Relaxed structures from a DFT study of interstitial H in Al2O3 (R-3c)

They can include metastable forms, forms that only their symmetry keeps from distorting, and reference structures, such as a clean host or a free molecule. Many lattices were held, and may come from another functional. Learned potentials proposed many of the starting structures, and made any amorphous part.

A supercell with the defect (32 Al, 1 H and 48 O atoms, charge +1), relaxed in r2SCAN:
81
Lattice="4.7596 8.2438 0 9.5191 0 0 4.7596 -2.7479 -8.6642" pbc="T T T"
Al 9.517 0.002 -8.424
Al 14.277 0.003 -8.419
Al 11.902 4.12 -8.371
Al 16.661 4.124 -8.433
O 5.681 -1.374 -7.584
O 10.443 -1.378 -7.589
O 7.869 -0.109 -7.577
O 12.619 -0.111 -7.571
O 10.248 1.48 -7.57
O 15.003 1.486 -7.58
O 12.825 2.745 -7.568
O 8.066 2.757 -7.602
O 10.248 4.01 -7.576
O 15.014 4.007 -7.582
O 12.626 5.614 -7.574
O 17.395 5.608 -7.597
Al 7.132 1.385 -6.754
Al 14.282 5.494 -6.763
Al 11.9 1.378 -6.739
Al 9.52 5.5 -6.736
Al 7.132 -1.374 -6.257
Al 11.909 -1.393 -6.3
Al 14.272 2.736 -6.255
Al 9.515 2.767 -6.277
O 4.023 -1.492 -5.417
O 8.792 -1.485 -5.405
O 11.136 0.047 -5.36
O 6.411 0.114 -5.41
O 8.562 1.419 -5.441
O 13.336 1.356 -5.407
O 6.396 2.638 -5.413
O 11.157 2.606 -5.41
O 8.789 4.237 -5.417
O 13.531 4.222 -5.427
O 10.974 5.491 -5.416
O 15.735 5.488 -5.423
Al 4.755 -0.014 -4.573
Al 9.408 0.081 -4.64
Al 7.147 4.117 -4.574
Al 11.874 4.105 -4.574
H 10.971 -1.086 -4.078
Al 7.104 1.39 -4.092
Al 11.903 1.37 -4.073
Al 14.241 5.406 -4.143
Al 9.522 5.494 -4.093
O 8.091 -0.005 -3.267
O 5.681 4.112 -3.254
O 10.445 4.118 -3.254
O 12.638 5.378 -3.256
O 15.139 6.899 -3.318
O 3.292 -0.024 -3.233
O 10.235 1.233 -3.249
O 5.478 1.257 -3.244
O 7.867 2.856 -3.25
O 12.624 2.857 -3.248
O 7.882 5.38 -3.232
O 10.252 6.982 -3.249
Al 4.756 2.747 -2.4
Al 9.52 2.763 -2.406
Al 11.912 6.863 -2.418
Al 7.247 6.837 -2.281
Al 4.787 0.011 -1.921
Al 9.519 0.063 -1.888
Al 7.143 4.108 -1.924
Al 11.905 4.118 -1.922
O 1.657 -0.124 -1.084
O 6.438 -0.114 -1.094
O 4.035 1.483 -1.08
O 8.785 1.508 -1.076
O 6.217 2.747 -1.084
O 10.977 2.742 -1.088
O 4.038 4.008 -1.085
O 8.797 4.013 -1.08
O 6.433 5.603 -1.068
O 11.188 5.611 -1.087
O 13.404 6.873 -1.134
O 8.631 6.88 -1.048
Al 2.385 1.377 -0.238
Al 7.134 1.38 -0.248
Al 4.767 5.495 -0.249
Al 9.54 5.489 -0.232

A supercell with the defect (32 Al, 1 H and 48 O atoms, charge +1), relaxed in HSE06:
81
Lattice="4.7596 8.2438 0 9.5191 0 0 4.7596 -2.7479 -8.6642" pbc="T T T"
Al 9.517 0.003 -8.423
Al 14.277 0.002 -8.417
Al 11.902 4.12 -8.369
Al 16.66 4.124 -8.431
O 5.681 -1.374 -7.583
O 10.443 -1.378 -7.589
O 7.868 -0.11 -7.576
O 12.618 -0.111 -7.571
O 10.248 1.48 -7.57
O 15.003 1.486 -7.58
O 12.825 2.745 -7.567
O 8.066 2.758 -7.602
O 10.247 4.01 -7.576
O 15.013 4.007 -7.582
O 12.626 5.614 -7.574
O 17.395 5.608 -7.597
Al 7.132 1.385 -6.756
Al 14.282 5.494 -6.765
Al 11.9 1.378 -6.74
Al 9.52 5.5 -6.737
Al 7.132 -1.374 -6.256
Al 11.909 -1.393 -6.299
Al 14.272 2.736 -6.254
Al 9.516 2.768 -6.276
O 4.023 -1.492 -5.417
O 8.793 -1.485 -5.405
O 11.135 0.046 -5.359
O 6.411 0.114 -5.409
O 8.561 1.42 -5.441
O 13.336 1.355 -5.407
O 6.395 2.637 -5.413
O 11.157 2.606 -5.41
O 8.789 4.238 -5.417
O 13.531 4.222 -5.428
O 10.974 5.491 -5.416
O 15.735 5.487 -5.424
Al 4.755 -0.014 -4.574
Al 9.406 0.081 -4.643
Al 7.147 4.117 -4.575
Al 11.874 4.104 -4.575
H 10.969 -1.085 -4.077
Al 7.103 1.39 -4.091
Al 11.902 1.369 -4.072
Al 14.242 5.405 -4.143
Al 9.522 5.494 -4.091
O 8.092 -0.005 -3.267
O 5.682 4.112 -3.254
O 10.446 4.118 -3.254
O 12.638 5.378 -3.256
O 15.141 6.899 -3.321
O 3.293 -0.024 -3.233
O 10.234 1.232 -3.249
O 5.478 1.257 -3.244
O 7.867 2.856 -3.25
O 12.624 2.857 -3.248
O 7.882 5.379 -3.232
O 10.253 6.982 -3.249
Al 4.755 2.747 -2.401
Al 9.52 2.763 -2.407
Al 11.912 6.863 -2.42
Al 7.249 6.836 -2.281
Al 4.788 0.011 -1.92
Al 9.519 0.064 -1.886
Al 7.144 4.108 -1.922
Al 11.905 4.118 -1.921
O 1.657 -0.125 -1.084
O 6.438 -0.114 -1.094
O 4.035 1.484 -1.08
O 8.785 1.509 -1.076
O 6.217 2.747 -1.084
O 10.977 2.742 -1.087
O 4.039 4.008 -1.085
O 8.797 4.012 -1.079
O 6.434 5.603 -1.068
O 11.189 5.611 -1.087
O 13.404 6.874 -1.134
O 8.632 6.88 -1.047
Al 4.766 5.495 -0.251
Al 2.385 1.377 -0.239
Al 7.133 1.38 -0.25
Al 9.54 5.489 -0.233

A supercell with the defect (32 Al, 1 H and 48 O atoms, charge +1), relaxed in PBEsol:
81
Lattice="4.7596 8.2438 0 9.5191 0 0 4.7596 -2.7479 -8.6642" pbc="T T T"
Al 9.517 0.001 -8.421
Al 14.277 0.001 -8.417
Al 11.903 4.12 -8.371
Al 16.662 4.122 -8.432
O 5.682 -1.375 -7.584
O 10.445 -1.379 -7.588
O 7.868 -0.111 -7.575
O 12.617 -0.113 -7.57
O 10.248 1.478 -7.566
O 15.001 1.486 -7.579
O 12.827 2.744 -7.569
O 8.067 2.756 -7.601
O 10.247 4.007 -7.576
O 15.014 4.004 -7.581
O 12.625 5.615 -7.574
O 17.396 5.608 -7.599
Al 7.131 1.385 -6.756
Al 14.281 5.492 -6.764
Al 11.903 1.378 -6.742
Al 9.521 5.499 -6.738
Al 7.132 -1.374 -6.255
Al 11.91 -1.398 -6.299
Al 14.272 2.737 -6.253
Al 9.516 2.767 -6.274
O 4.024 -1.494 -5.417
O 8.793 -1.487 -5.405
O 6.412 0.115 -5.409
O 8.559 1.422 -5.439
O 13.334 1.355 -5.407
O 6.396 2.636 -5.412
O 11.158 2.601 -5.409
O 8.79 4.238 -5.417
O 13.532 4.224 -5.429
O 10.973 5.49 -5.416
O 15.735 5.487 -5.424
O 11.137 0.037 -5.349
Al 4.755 -0.014 -4.574
Al 9.403 0.079 -4.639
Al 7.147 4.117 -4.575
Al 11.876 4.105 -4.576
H 10.98 -1.043 -4.101
Al 7.102 1.39 -4.088
Al 11.903 1.372 -4.069
Al 14.246 5.413 -4.14
Al 9.522 5.494 -4.09
O 8.088 -0.005 -3.264
O 10.233 1.234 -3.251
O 5.683 4.114 -3.252
O 10.447 4.118 -3.253
O 12.638 5.378 -3.256
O 15.139 6.911 -3.322
O 3.293 -0.023 -3.233
O 5.475 1.257 -3.244
O 7.866 2.857 -3.249
O 12.624 2.86 -3.247
O 7.88 5.378 -3.233
O 10.25 6.983 -3.248
Al 4.756 2.748 -2.401
Al 9.52 2.761 -2.408
Al 11.909 6.862 -2.42
Al 7.244 6.836 -2.287
Al 4.786 0.01 -1.918
Al 9.521 0.058 -1.89
Al 7.143 4.108 -1.921
Al 11.905 4.118 -1.92
O 1.658 -0.127 -1.084
O 6.438 -0.116 -1.094
O 4.035 1.484 -1.079
O 8.786 1.508 -1.077
O 6.215 2.747 -1.083
O 10.976 2.742 -1.087
O 4.039 4.006 -1.083
O 8.797 4.011 -1.079
O 6.433 5.603 -1.068
O 11.188 5.611 -1.087
O 13.402 6.871 -1.134
O 8.63 6.881 -1.045
Al 7.134 1.379 -0.252
Al 4.767 5.494 -0.25
Al 2.384 1.377 -0.239
Al 9.539 5.488 -0.233

A supercell with the defect (32 Al, 1 H and 48 O atoms, charge +1), relaxed in RPBE:
81
Lattice="4.7596 8.2438 0 9.5191 0 0 4.7596 -2.7479 -8.6642" pbc="T T T"
Al 9.517 0.002 -8.422
Al 14.277 0.002 -8.418
Al 11.902 4.12 -8.369
Al 16.662 4.123 -8.432
O 5.678 -1.374 -7.584
O 10.44 -1.378 -7.589
O 7.87 -0.107 -7.575
O 12.62 -0.109 -7.572
O 10.249 1.477 -7.568
O 15.004 1.482 -7.58
O 12.823 2.743 -7.568
O 8.063 2.757 -7.602
O 10.248 4.012 -7.577
O 15.017 4.008 -7.581
O 12.627 5.612 -7.574
O 17.398 5.605 -7.599
Al 7.131 1.385 -6.756
Al 14.282 5.493 -6.765
Al 11.9 1.376 -6.74
Al 9.52 5.5 -6.738
Al 7.133 -1.373 -6.255
Al 11.909 -1.394 -6.299
Al 14.272 2.736 -6.253
Al 9.516 2.768 -6.275
O 4.021 -1.489 -5.417
O 8.792 -1.484 -5.405
O 11.135 0.043 -5.36
O 6.41 0.112 -5.409
O 8.564 1.423 -5.44
O 13.339 1.355 -5.407
O 6.394 2.64 -5.413
O 11.155 2.607 -5.409
O 8.788 4.236 -5.417
O 13.528 4.219 -5.43
O 10.978 5.492 -5.416
O 15.739 5.486 -5.424
Al 4.755 -0.014 -4.574
Al 9.408 0.08 -4.642
Al 7.147 4.117 -4.575
Al 11.874 4.105 -4.576
H 10.973 -1.076 -4.083
Al 7.104 1.389 -4.089
Al 11.903 1.37 -4.071
Al 14.242 5.408 -4.142
Al 9.522 5.494 -4.09
O 8.087 -0.005 -3.266
O 10.236 1.236 -3.251
O 5.679 4.114 -3.253
O 10.443 4.119 -3.254
O 12.639 5.382 -3.256
O 15.137 6.901 -3.316
O 3.289 -0.023 -3.233
O 5.478 1.26 -3.244
O 7.869 2.853 -3.249
O 12.626 2.856 -3.248
O 7.883 5.383 -3.232
O 10.253 6.98 -3.248
Al 4.756 2.748 -2.401
Al 9.521 2.762 -2.409
Al 11.91 6.863 -2.42
Al 7.248 6.837 -2.282
Al 4.787 0.011 -1.919
Al 9.52 0.06 -1.889
Al 7.144 4.108 -1.921
Al 11.905 4.118 -1.92
O 1.655 -0.123 -1.084
O 6.438 -0.112 -1.095
O 4.033 1.481 -1.08
O 8.783 1.506 -1.077
O 6.219 2.747 -1.084
O 10.98 2.742 -1.088
O 4.037 4.011 -1.084
O 8.796 4.015 -1.08
O 6.432 5.6 -1.067
O 11.186 5.608 -1.088
O 13.407 6.871 -1.135
O 8.636 6.882 -1.044
Al 7.134 1.38 -0.251
Al 4.767 5.494 -0.251
Al 2.384 1.377 -0.24
Al 9.54 5.488 -0.233
